Relaxed structures from a DFT study of these cases:
- a Si vacancy with added H near the interface of HfO2/SiO2 on Si0.75Ge0.25(001) strained to Si
- a Si vacancy near the interface of HfO2/SiO2 on Si0.75Ge0.25(001) strained to Si

They can include metastable forms and reference structures, such as a clean host or a free molecule. Learned potentials proposed many of the starting structures, and made any amorphous part.

A periodic cell (Ge22H5Hf33O130Si99, net moment 1 μB), relaxed in r2SCAN:
289
Lattice="10.8885 0 0 0 10.8885 0 1.0626 -0.3853 38.1647" pbc="T T T"
O 2.789 2.761 0.091
O 8.255 8.134 0.138
Si 3.999 3.852 0.238
Si 9.429 9.26 0.215
Si 1.543 1.74 0.335
Si 1.945 7.044 0.307
Si 4.011 9.382 0.298
Si 7.156 6.972 0.409
Si 7.447 1.79 0.504
Si 9.083 3.561 0.505
Si 0.185 8.12 1.516
Ge 2.765 0.048 1.557
Si 5.614 2.758 1.625
Ge 5.53 8.164 1.638
Si 8.457 0.036 1.65
Si 3.012 5.491 1.654
Ge 10.898 2.738 1.774
Ge 8.241 5.38 1.75
Si 4.219 1.369 2.958
Ge 1.492 4.198 3.011
Si 9.742 6.781 2.982
Si 1.454 9.511 2.983
Ge 6.955 9.6 2.982
Si 6.848 4.081 3.147
Si 4.274 6.795 3.123
Si 9.702 1.283 3.188
Si 5.545 0.035 4.381
Ge 2.844 2.717 4.387
Si 8.274 2.701 4.438
Si 0.131 5.49 4.449
Ge 8.329 8.146 4.372
Si 2.846 8.188 4.378
Si 5.579 5.457 4.532
Si 0.185 10.827 4.487
Si 1.482 1.355 5.844
Si 6.906 1.355 5.768
Si 4.188 4.08 5.798
Si 9.652 4.085 5.793
Si 1.499 6.84 5.761
Si 6.966 6.814 5.849
Si 4.21 9.549 5.769
Si 9.667 9.509 5.797
Si 2.889 0.031 7.178
Ge 8.276 -0.008 7.167
Ge 5.547 2.702 7.166
Si 10.955 2.708 7.208
Ge 2.826 5.452 7.163
Si 8.337 5.452 7.2
Ge 10.998 8.13 7.181
Si 5.579 8.203 7.168
Si 1.441 4.083 8.539
Si 4.233 6.818 8.515
Ge 1.482 9.564 8.55
Si 4.228 1.345 8.598
Si 9.563 1.369 8.63
Ge 6.934 4.092 8.581
Si 9.656 6.787 8.618
Si 6.938 9.522 8.589
Si 10.95 0.002 9.927
Si 2.867 2.779 9.873
Si 5.574 5.498 9.917
Ge 2.857 8.122 9.937
Si 5.6 -0.008 9.976
Si 10.999 5.399 9.965
Si 8.3 8.176 9.969
Ge 8.104 2.641 10.15
Si 1.502 1.374 11.124
Si 4.204 4.167 11.23
Si 9.61 4.064 11.319
Si 1.477 6.766 11.327
Si 6.94 6.806 11.31
Si 4.287 9.473 11.257
Si 9.621 9.557 11.376
Si 6.624 1.265 11.694
Ge 2.927 0.069 12.461
Ge 11.044 2.656 12.552
Si 2.972 5.534 12.696
Ge 8.303 5.466 12.729
Si 11.037 8.163 12.697
Ge 5.668 8.194 12.757
Si 8.286 -0.002 12.876
Si 4.557 1.286 13.712
H 6.179 3.235 13.653
Si 1.651 9.534 13.844
Ge 1.6 4.047 13.866
Si 9.814 1.319 14.105
Si 9.742 6.803 14.112
Si 4.257 6.886 14.19
Si 7.092 4.176 14.352
Ge 7.064 9.492 14.389
Si 2.869 2.486 15.07
Si 0.671 0.174 15.266
Si 11.002 5.197 15.257
Si 3.288 8.758 15.325
Si 5.045 10.442 15.283
Si 8.819 2.967 15.409
O 1.868 1.269 15.519
Si 5.862 5.8 15.526
Si 8.28 7.826 15.671
O 9.953 4.072 15.892
O 7.037 6.83 16.004
H 0.902 5.866 16.314
O 3.197 3.22 16.495
H 5.207 0.116 16.656
O 8.289 2.15 16.724
O 11.333 10.349 16.736
O 2.541 8.665 16.815
O 5.096 5.449 16.92
O 8.973 8.076 17.14
Si 1.361 9.383 17.689
Si 2.675 3.307 18.035
O 6.576 3.601 17.988
Si 7.931 2.732 18.191
O 1.158 3.939 18.173
O 10.143 5.904 18.162
Si 5.362 4.634 18.28
Si 9.871 7.491 18.365
O 11.285 8.269 18.357
O 2.717 1.826 18.653
O 9.304 3.472 18.682
O 3.895 4.115 18.765
Si 10.607 4.471 18.791
O 2.042 10.213 18.899
O 7.46 1.563 19.181
O 5.966 5.545 19.473
Si 2.134 0.741 19.682
O 9.084 7.719 19.794
O 0.636 1.275 20.05
O 6.718 10.086 20.151
Si 7.582 0.561 20.431
O 10.836 4.707 20.368
O 9.184 0.276 20.573
O 3.008 0.608 21.03
Si 6.43 5.176 20.98
Si 10.447 1.038 21.206
O 7.886 4.535 21.237
Si 9.252 7.985 21.388
Hf 6.045 8.805 21.474
O 5.335 4.142 21.622
O 6.425 6.655 21.671
O 10.41 8.961 21.75
O 7.144 1.2 21.838
O 3.306 5.756 21.824
Hf 9.787 4.47 21.964
O 4.193 8.231 22.04
O 10.078 2.419 22.055
O 9.381 6.576 22.243
O 7.905 8.56 22.206
O 2.889 3.145 22.338
O 1.594 7.695 22.308
Si 3.933 4.363 22.364
O 11.093 0.283 22.491
Si 3.059 7.184 22.528
O 5.444 10.271 22.744
Hf 3.19 1.04 22.952
O 11.334 4.812 23.305
Hf 0.738 9.233 23.285
O 2.629 9.958 23.441
Hf 7.624 6.627 23.487
Hf 6.619 0.844 23.716
O 4.942 1.954 23.752
O 1.628 1.812 23.899
O 3.876 4.601 24.02
O 6.508 5.007 23.986
Hf 10.472 1.539 24.111
O 8.9 4.858 24.106
O 8.447 1.979 24.179
O 3.386 7.208 24.205
O 5.921 7.612 24.198
Hf 1.884 3.826 24.34
Hf 4.477 9.19 24.288
O 11.498 7.825 24.816
Hf 10.461 6.028 24.893
O 8.761 7.446 24.948
O 10.667 10.601 24.889
Hf 5.077 5.925 25.148
O 6.249 10.141 25.066
O 3.747 0.336 25.223
Hf 7.544 3.605 25.175
O 11.03 3.07 25.418
O 1.41 5.477 25.63
O 6.616 1.667 25.719
Hf 4.575 2.197 25.891
O 2.749 3.006 26.065
O 5.623 4.01 26.092
Hf 2.187 7.313 26.172
O 3.744 8.77 26.19
O 6.725 6.271 26.49
O 3.789 6.02 26.669
O 8.631 9.761 26.685
O 9.817 5.988 26.767
Hf 6.849 -0.253 26.93
Hf 8.325 7.578 26.945
Hf 10.55 10.418 26.946
O 1.481 0.77 27.009
O 1.305 9.113 27.029
O 8.024 3.753 27.072
Hf 3.046 10.469 27.065
O 9.946 1.448 27.196
Hf 0.959 2.708 27.317
O 4.717 0.882 27.519
O 6.519 8.81 27.726
Hf 6.53 4.906 28.051
O 1.968 6.896 28.231
O 9.996 7.933 28.184
O 7.289 1.123 28.364
O 10.412 3.906 28.366
Hf 8.898 2.488 28.543
O 2.259 3.779 28.48
O 4.923 3.657 28.606
Hf 3.398 5.459 28.653
O 8.045 6.163 28.708
Hf 9.976 5.845 28.913
O 5.242 6.376 29.011
O 2.789 9.714 29.03
O 10.638 10.325 29.03
Hf 0.852 8.503 29.14
Hf 5.612 1.872 29.367
O 0.932 1.856 29.506
O 7.311 3.458 29.565
Hf 5.772 8.318 29.55
O 5.424 10.478 29.827
O 3.739 1.501 30.055
O 11.086 6.927 30.277
O 9.29 1.873 30.439
Hf 2.362 2.958 30.361
O 2.914 5.103 30.539
O 7.385 8.186 30.529
Hf 10.906 0.478 30.745
Hf 3.621 10.357 30.683
O 9.54 4.66 30.895
O 0.921 9.352 31.05
O 4.41 8.462 31.054
O 5.852 2.5 31.402
Hf 7.933 3.234 31.557
O 1.951 0.848 31.757
O 1.054 3.681 31.81
Si 10.575 4.496 32.115
Si 7.709 8.388 32.099
O 3.498 3.369 32.231
O 7.068 4.917 32.227
Hf 11.161 7.86 32.305
O 9.881 0.078 32.435
O 2.388 7.205 32.421
O 9.169 7.824 32.364
O 7.462 9.936 32.468
Hf 2.511 5.175 32.615
Si 4.829 2.592 32.675
O 7.805 1.691 32.784
O 11.231 5.804 32.785
O 6.495 7.577 32.915
O 3.209 9.827 32.863
O 4.259 1.107 33.044
Si 8.407 0.231 33.078
Si 2.745 0.466 33.148
O 4.713 5.932 33.091
Hf 4.047 7.941 33.124
O 9.745 3.578 33.21
Si 6.363 5.924 33.241
O 5.424 3.314 34.013
O 11.177 8.712 34.099
O 1.907 0.77 34.458
O 2.429 5.173 34.578
O 8.251 0.049 34.702
O 7.164 5.818 34.658
Si 9.956 3.42 34.874
O 3.404 7.583 34.98
O 11.483 2.873 35.211
O 8.763 2.492 35.411
O 9.616 4.898 35.419
O 9.235 7.45 35.401
O 3.463 2.523 35.485
Si 5.089 2.781 35.536
Si 10.734 8.12 35.526
Si 1.929 1.947 35.584
Si 8.464 6.041 35.617
Si 2.42 6.423 35.601
Si 7.782 1.223 35.709
O 6.169 1.548 35.66
O 11.801 6.957 35.877
O 5.411 3.766 36.799
O 10.782 9.184 36.785
O 1.817 1.253 37.043
O 2.811 5.842 37.074
O 7.84 5.96 37.114
O 8.09 0.758 37.216
H 10.638 3.604 37.347
H 5.725 9.573 37.257
O 3.954 7.903 37.99

A periodic cell (Ge22H5Hf33O130Si99, charge +1), relaxed in r2SCAN:
289
Lattice="10.8885 0 0 0 10.8885 0 1.0626 -0.3853 38.1647" pbc="T T T"
O 2.856 2.765 0.097
O 8.331 8.126 0.148
Si 4.064 3.861 0.21
Si 9.492 9.265 0.189
Si 1.608 1.746 0.318
Si 2.018 7.053 0.276
Si 4.095 9.386 0.263
Si 7.221 6.972 0.394
Si 7.522 1.796 0.467
Si 9.164 3.566 0.471
Ge 2.85 0.052 1.53
Si 0.266 8.133 1.485
Si 8.534 0.048 1.625
Si 5.698 2.768 1.591
Si 3.087 5.505 1.629
Ge 5.607 8.178 1.626
Ge 8.318 5.375 1.728
Ge 0.081 2.748 1.762
Si 4.322 1.371 2.919
Si 9.829 6.781 2.936
Ge 1.576 4.207 2.98
Si 1.542 9.514 2.95
Ge 7.043 9.61 2.954
Si 6.931 4.073 3.123
Si 4.353 6.801 3.098
Si 9.784 1.283 3.166
Ge 2.957 2.734 4.34
Ge 8.429 8.15 4.33
Si 5.641 0.039 4.365
Si 8.363 2.699 4.421
Si 0.215 5.499 4.423
Si 2.93 8.196 4.358
Si 5.665 5.459 4.497
Si 0.283 10.83 4.453
Si 1.578 6.85 5.736
Si 4.306 9.547 5.747
Si 7.009 1.348 5.755
Si 1.619 1.356 5.772
Si 4.272 4.102 5.776
Si 9.75 4.086 5.762
Si 7.066 6.81 5.789
Si 9.773 9.501 5.755
Ge 8.401 -0.027 7.139
Si 0.242 2.718 7.123
Ge 5.629 2.709 7.131
Si 5.684 8.175 7.121
Si 2.989 0.037 7.152
Ge 2.91 5.48 7.166
Si 8.427 5.462 7.157
Ge 0.204 8.135 7.178
Si 9.808 1.347 8.5
Si 1.527 4.109 8.535
Ge 7.014 4.106 8.519
Si 4.308 6.857 8.515
Si 7.045 9.472 8.526
Ge 1.595 9.567 8.533
Si 4.318 1.363 8.569
Si 9.737 6.781 8.593
Si 5.721 -0.037 9.859
Si 11.102 0.001 9.943
Ge 8.416 2.672 9.889
Si 2.949 2.786 9.887
Si 5.644 5.489 9.918
Si 11.078 5.426 9.975
Si 8.38 8.142 9.963
Ge 2.988 8.206 9.988
Si 1.627 1.397 11.191
Si 4.161 4.293 11.216
Si 7.083 1.245 11.254
Si 9.663 4.078 11.304
Si 1.563 6.812 11.303
Si 6.983 6.785 11.314
Si 9.727 9.529 11.339
Si 4.415 9.606 11.315
H 6.141 2.195 11.919
Ge 11.06 2.647 12.549
Ge 3.203 0.3 12.606
Ge 8.138 5.258 12.746
Ge 5.694 8.181 12.749
Si 11.118 8.179 12.71
Si 8.358 -0.057 12.817
Si 2.947 5.563 12.773
Si 1.736 9.683 13.834
Ge 1.526 4.067 13.911
Si 9.662 6.769 14.019
Si 9.772 1.319 14.074
Si 4.238 6.964 14.215
Si 4.648 1.679 14.275
Si 6.583 3.736 14.317
Ge 7.025 9.493 14.361
Si 10.807 5.163 15.224
Si 0.612 0.221 15.28
Si 2.725 2.588 15.265
Si 8.584 2.876 15.355
Si 3.285 8.87 15.377
Si 5.741 5.678 15.496
Si 5.13 10.529 15.462
Si 8.21 7.739 15.606
O 1.722 1.361 15.667
O 9.643 4.088 15.728
O 7.08 6.572 15.787
H 0.653 5.761 16.353
O 3.015 3.405 16.626
O 8.175 2.103 16.731
O 11.22 10.304 16.679
O 2.482 8.704 16.823
H 5.462 -0.109 16.894
O 5.038 5.487 16.95
O 8.832 8.006 17.1
Si 1.259 9.392 17.678
O 6.452 3.579 17.96
Si 7.819 2.723 18.193
Si 2.563 3.395 18.181
O 10.017 5.904 18.176
O 1.035 3.974 18.279
Si 5.289 4.656 18.315
O 11.172 8.267 18.305
Si 9.751 7.491 18.355
O 2.656 1.888 18.727
O 9.189 3.48 18.662
O 3.817 4.199 18.859
Si 10.47 4.493 18.852
O 1.921 10.264 18.863
O 7.352 1.569 19.194
O 5.963 5.549 19.476
Si 2.047 0.762 19.706
O 8.985 7.753 19.782
O 11.442 1.297 20.07
O 6.64 10.087 20.154
Si 7.503 0.561 20.44
O 10.699 4.745 20.413
O 9.108 0.288 20.559
O 2.92 0.577 21.042
Si 6.379 5.184 21.002
Si 10.363 1.042 21.223
O 7.817 4.518 21.267
Si 9.181 7.996 21.384
Hf 5.98 8.813 21.493
O 5.271 4.152 21.616
O 6.374 6.667 21.68
O 10.363 8.952 21.723
O 7.081 1.199 21.85
O 3.24 5.755 21.827
Hf 9.696 4.463 22.029
O 4.13 8.229 22.034
O 10.008 2.42 22.073
O 9.3 6.586 22.236
O 7.848 8.585 22.216
O 2.839 3.137 22.337
O 1.534 7.692 22.312
Si 3.873 4.364 22.365
O 10.998 0.273 22.502
Si 2.999 7.183 22.532
O 5.362 10.288 22.753
Hf 3.142 1.03 22.963
O 11.283 4.819 23.32
Hf 0.674 9.228 23.283
Hf 7.572 6.651 23.506
O 2.562 9.953 23.451
Hf 6.563 0.845 23.73
O 4.891 1.963 23.764
O 1.572 1.803 23.893
O 3.822 4.603 24.02
O 6.46 5.017 23.981
Hf 10.417 1.53 24.131
O 8.849 4.87 24.119
O 8.394 1.985 24.186
O 3.334 7.21 24.207
O 5.865 7.624 24.201
Hf 1.831 3.82 24.342
Hf 4.416 9.195 24.299
O 11.453 7.823 24.822
Hf 10.421 6.031 24.909
O 10.62 10.59 24.899
O 8.724 7.457 24.958
Hf 5.028 5.925 25.146
O 6.204 10.139 25.068
O 3.701 0.33 25.219
Hf 7.488 3.609 25.179
O 10.987 3.069 25.423
O 1.369 5.474 25.64
O 6.568 1.666 25.728
Hf 4.53 2.197 25.897
O 2.702 3.002 26.064
O 5.574 4.01 26.088
Hf 2.144 7.312 26.174
O 3.703 8.767 26.199
O 6.691 6.263 26.483
O 3.75 6.021 26.671
O 8.586 9.764 26.693
O 9.775 5.986 26.779
Hf 6.799 -0.259 26.934
O 1.44 0.767 27.011
Hf 8.284 7.581 26.953
O 1.264 9.11 27.032
Hf 10.506 10.411 26.953
O 7.984 3.75 27.07
Hf 3.003 10.467 27.07
O 9.911 1.445 27.193
Hf 0.924 2.707 27.32
O 4.677 0.874 27.519
O 6.485 8.794 27.722
Hf 6.496 4.906 28.053
O 1.93 6.893 28.235
O 9.958 7.935 28.189
O 7.256 1.119 28.362
O 10.376 3.903 28.367
Hf 8.863 2.485 28.538
O 2.229 3.778 28.482
O 4.893 3.646 28.603
Hf 3.362 5.462 28.65
O 8.007 6.162 28.713
Hf 9.939 5.843 28.915
O 5.209 6.369 29.011
O 2.754 9.708 29.028
O 10.606 10.324 29.037
Hf 0.82 8.501 29.138
Hf 5.587 1.868 29.363
O 0.914 1.854 29.509
O 7.285 3.459 29.564
Hf 5.757 8.306 29.551
O 5.397 10.459 29.814
O 3.721 1.49 30.062
O 11.055 6.925 30.279
O 9.265 1.87 30.436
Hf 2.348 2.953 30.358
O 2.899 5.097 30.541
O 7.374 8.184 30.531
Hf 10.888 0.478 30.744
Hf 3.596 10.343 30.676
O 9.524 4.653 30.899
O 4.39 8.448 31.049
O 0.909 9.349 31.047
O 5.842 2.487 31.397
Hf 7.917 3.228 31.55
O 1.937 0.842 31.764
O 1.045 3.675 31.809
Si 10.566 4.489 32.113
Si 7.699 8.392 32.098
O 3.491 3.364 32.233
O 7.065 4.915 32.231
Hf 11.151 7.852 32.291
O 9.87 0.078 32.436
O 2.38 7.197 32.42
O 9.159 7.834 32.376
O 7.445 9.941 32.464
Hf 2.501 5.169 32.609
Si 4.822 2.584 32.669
O 7.795 1.695 32.797
O 11.221 5.798 32.784
O 6.487 7.578 32.916
O 3.206 9.822 32.86
Si 8.395 0.231 33.072
Si 2.741 0.459 33.146
O 4.254 1.104 33.054
O 4.713 5.926 33.099
Hf 4.044 7.935 33.111
O 9.749 3.568 33.215
Si 6.362 5.924 33.242
O 5.435 3.306 34.001
O 11.2 8.701 34.091
O 1.92 0.764 34.469
O 2.424 5.166 34.578
O 8.253 0.041 34.699
O 7.176 5.823 34.658
Si 9.971 3.415 34.869
O 3.407 7.587 34.977
O 11.498 2.869 35.219
O 8.785 2.486 35.425
O 9.631 4.892 35.422
O 9.256 7.451 35.406
O 3.482 2.53 35.495
Si 5.109 2.782 35.521
Si 10.758 8.115 35.513
Si 1.95 1.95 35.578
Si 8.483 6.041 35.603
Si 2.432 6.421 35.588
Si 7.798 1.218 35.701
O 6.187 1.55 35.674
O 11.817 6.954 35.899
O 5.447 3.78 36.777
O 10.814 9.196 36.765
O 1.857 1.261 37.049
O 2.853 5.844 37.061
O 7.872 5.966 37.114
O 8.123 0.744 37.209
H 5.816 9.573 37.226
H 10.741 3.638 37.334
O 4.042 7.902 37.967

A periodic cell (Ge22H5Hf33O130Si99, charge +1), relaxed in r2SCAN:
289
Lattice="10.8885 0 0 0 10.8885 0 1.0626 -0.3853 38.1647" pbc="T T T"
O 2.887 2.794 0.114
Si 4.093 3.893 0.22
O 8.354 8.164 0.156
Si 9.519 9.299 0.196
Si 1.635 1.778 0.334
Si 2.044 7.088 0.288
Si 4.118 9.421 0.286
Si 7.246 7.006 0.403
Si 7.547 1.832 0.485
Si 9.192 3.603 0.488
Si 0.293 8.174 1.505
Ge 2.877 0.089 1.555
Si 8.566 0.086 1.64
Si 5.731 2.812 1.619
Si 3.119 5.542 1.642
Ge 5.635 8.212 1.642
Ge 8.352 5.42 1.742
Ge 0.112 2.788 1.777
Si 4.347 1.411 2.943
Ge 1.608 4.247 3
Si 9.86 6.822 2.964
Si 1.569 9.554 2.981
Ge 7.068 9.651 2.972
Si 4.381 6.84 3.12
Si 9.815 1.327 3.186
Si 6.974 4.128 3.151
Si 5.669 0.082 4.388
Ge 2.985 2.773 4.368
Si 0.255 5.545 4.446
Si 2.963 8.237 4.389
Ge 8.452 8.196 4.354
Si 0.313 -0.006 4.485
Si 8.411 2.754 4.451
Si 5.702 5.511 4.529
Si 1.649 1.403 5.819
Si 7.031 1.412 5.766
Si 4.312 4.138 5.796
Si 9.812 4.133 5.809
Si 1.619 6.885 5.771
Si 7.096 6.872 5.835
Si 4.337 9.593 5.785
Si 9.796 9.55 5.779
Si 3.02 0.085 7.198
Ge 8.417 0.05 7.15
Si 0.308 2.779 7.206
Ge 5.661 2.751 7.17
Ge 2.964 5.511 7.185
Si 8.465 5.509 7.182
Ge 0.23 8.184 7.191
Si 5.712 8.245 7.185
Si 9.822 1.394 8.531
Ge 7.048 4.161 8.55
Si 4.35 1.412 8.629
Si 1.669 4.132 8.628
Si 9.778 6.828 8.611
Si 4.36 6.867 8.552
Ge 1.617 9.602 8.562
Si 7.073 9.595 8.572
Si 8.421 8.247 9.94
Si 5.736 0.076 9.989
Si 11.115 0.059 9.961
Ge 8.413 2.729 9.958
Si 3.112 2.838 10.049
Si 5.697 5.534 9.964
Si 11.158 5.473 9.963
Ge 3.009 8.207 9.985
Si 1.645 1.432 11.208
Si 9.76 4.137 11.279
Si 1.605 6.83 11.34
Si 7.035 6.916 11.269
Si 4.416 9.584 11.328
Si 7.108 1.369 11.397
Si 9.734 9.593 11.359
Si 4.537 4.219 11.52
Ge 3.026 0.11 12.591
Ge 11.052 2.645 12.573
Ge 8.332 5.494 12.624
Si 11.12 8.208 12.712
Si 2.981 5.522 12.768
Ge 5.672 8.172 12.786
Si 8.306 -0.045 12.877
Si 6.76 4.047 13.74
H 5.389 1.993 13.798
Ge 1.548 4.045 13.926
Si 1.656 9.61 13.925
Si 9.728 6.857 14.038
Si 9.738 1.301 14.088
Si 4.192 6.904 14.228
Si 4.257 1.188 14.338
Ge 6.975 9.475 14.423
Si 8.489 2.956 15.161
Si 10.8 5.166 15.189
Si 2.593 2.482 15.316
Si 0.501 0.17 15.35
Si 5.802 5.643 15.369
Si 3.195 8.702 15.446
O 9.556 4.137 15.593
Si 8.214 7.744 15.619
Si 5.012 10.276 15.612
O 1.48 1.391 15.817
O 7.094 6.562 15.766
H 0.588 5.71 16.379
O 7.866 2.331 16.528
O 3.009 3.325 16.623
O 11.117 10.195 16.714
O 5.189 5.203 16.808
O 2.358 8.545 16.871
H 5.301 10.624 17.03
O 8.805 7.992 17.127
Si 1.186 9.319 17.72
Si 7.765 2.661 18.123
Si 2.525 3.39 18.167
O 0.989 3.951 18.223
O 9.947 5.866 18.18
O 6.347 3.418 18.295
Si 5.262 4.609 18.312
Si 9.691 7.45 18.393
O 11.11 8.23 18.416
O 9.165 3.402 18.529
O 2.639 1.907 18.772
O 3.74 4.276 18.806
Si 10.415 4.433 18.803
O 1.907 10.257 18.816
O 7.529 1.329 18.981
O 5.899 5.609 19.418
Si 2.012 0.74 19.69
O 8.911 7.707 19.809
O 11.392 1.245 20.039
O 6.633 10.014 20.11
Si 7.503 0.49 20.363
O 10.637 4.643 20.37
O 9.086 0.197 20.633
Si 6.355 5.181 20.932
O 2.876 0.531 21.027
Si 10.345 0.994 21.224
O 7.794 4.503 21.185
Si 9.148 7.966 21.402
Hf 5.966 8.766 21.465
O 5.248 4.148 21.553
O 7.002 1.207 21.717
O 6.364 6.639 21.659
O 10.338 8.913 21.734
O 3.212 5.729 21.813
Hf 9.653 4.421 22.007
O 4.117 8.199 22.028
O 9.988 2.38 22.059
O 9.276 6.547 22.236
O 7.82 8.557 22.234
O 2.826 3.112 22.302
Si 3.86 4.338 22.332
O 1.519 7.669 22.301
O 11.019 0.248 22.495
Si 2.982 7.156 22.523
O 5.358 10.255 22.71
Hf 3.113 1.005 22.938
O 11.254 4.784 23.29
Hf 0.664 9.203 23.278
O 2.556 9.924 23.44
Hf 7.545 6.617 23.502
Hf 6.549 0.838 23.638
O 4.871 1.933 23.713
O 1.56 1.792 23.88
O 3.815 4.569 23.991
O 6.437 4.98 23.966
Hf 10.407 1.512 24.121
O 8.375 1.956 24.131
O 8.825 4.836 24.105
O 3.318 7.179 24.196
O 5.846 7.592 24.195
Hf 1.815 3.807 24.317
Hf 4.412 9.175 24.275
O 11.434 7.802 24.814
Hf 10.403 6.006 24.885
O 8.709 7.429 24.941
O 10.615 10.576 24.891
O 6.198 10.139 25.016
Hf 5.006 5.893 25.135
O 3.687 0.315 25.197
Hf 7.466 3.577 25.166
O 10.973 3.051 25.409
O 1.356 5.456 25.609
O 6.55 1.653 25.67
Hf 4.513 2.174 25.856
O 2.689 2.99 26.043
O 5.556 3.987 26.084
Hf 2.13 7.294 26.16
O 3.691 8.751 26.175
O 6.679 6.248 26.47
O 3.733 6.001 26.661
O 8.582 9.748 26.666
O 9.77 5.974 26.762
Hf 6.8 -0.261 26.884
Hf 8.278 7.567 26.936
Hf 10.5 10.396 26.946
O 1.435 0.756 27.006
O 1.261 9.099 27.019
O 7.97 3.733 27.054
Hf 2.999 10.453 27.052
O 9.904 1.43 27.18
Hf 0.922 2.697 27.308
O 4.666 0.877 27.493
O 6.472 8.805 27.699
Hf 6.492 4.9 28.047
O 1.917 6.879 28.221
O 9.956 7.929 28.168
O 7.241 1.117 28.323
O 10.369 3.893 28.352
Hf 8.856 2.473 28.523
O 2.226 3.774 28.472
O 4.888 3.659 28.622
Hf 3.363 5.457 28.648
O 8.007 6.155 28.702
Hf 9.941 5.838 28.9
O 5.208 6.38 28.997
O 2.759 9.697 29.012
O 10.604 10.316 29.031
Hf 0.82 8.495 29.127
Hf 5.582 1.86 29.351
O 0.913 1.852 29.508
Hf 5.758 8.321 29.538
O 7.287 3.452 29.554
O 5.39 10.47 29.808
O 3.715 1.489 30.052
O 11.049 6.927 30.269
O 9.258 1.856 30.421
Hf 2.349 2.956 30.354
O 2.887 5.103 30.537
O 7.376 8.209 30.52
Hf 10.889 0.476 30.737
Hf 3.584 10.343 30.668
O 9.534 4.643 30.896
O 4.395 8.456 31.042
O 0.926 9.348 31.037
O 5.85 2.48 31.392
Hf 7.921 3.226 31.541
O 1.941 0.844 31.765
O 1.055 3.672 31.816
Si 10.575 4.489 32.113
Si 7.708 8.403 32.089
O 3.507 3.374 32.223
O 7.076 4.912 32.235
Hf 11.162 7.855 32.287
O 9.881 0.083 32.438
O 2.392 7.199 32.418
O 9.169 7.843 32.361
O 7.458 9.947 32.477
Hf 2.512 5.172 32.613
Si 4.834 2.588 32.667
O 7.811 1.703 32.8
O 11.232 5.802 32.776
O 6.5 7.581 32.904
O 3.212 9.828 32.858
Si 8.409 0.24 33.082
Si 2.749 0.466 33.149
O 4.259 1.113 33.057
O 4.727 5.932 33.102
Hf 4.057 7.941 33.105
O 9.765 3.576 33.223
Si 6.378 5.93 33.242
O 5.448 3.31 34
O 11.212 8.708 34.086
O 1.937 0.777 34.477
O 2.437 5.185 34.584
O 8.271 0.059 34.711
O 7.195 5.839 34.66
Si 9.989 3.431 34.877
O 3.423 7.604 34.974
O 11.516 2.883 35.23
O 8.804 2.504 35.434
O 9.647 4.91 35.428
O 9.273 7.47 35.41
O 3.501 2.546 35.502
Si 5.128 2.797 35.526
Si 10.775 8.133 35.516
Si 1.969 1.964 35.588
Si 8.501 6.059 35.61
Si 2.45 6.442 35.594
Si 7.818 1.237 35.715
O 6.206 1.567 35.682
O 11.834 6.974 35.904
O 5.469 3.798 36.781
O 10.838 9.218 36.767
O 1.884 1.282 37.064
O 2.876 5.88 37.072
O 7.896 5.994 37.124
O 8.142 0.777 37.228
H 10.765 3.674 37.348
H 5.838 9.614 37.251
O 4.067 7.939 37.98
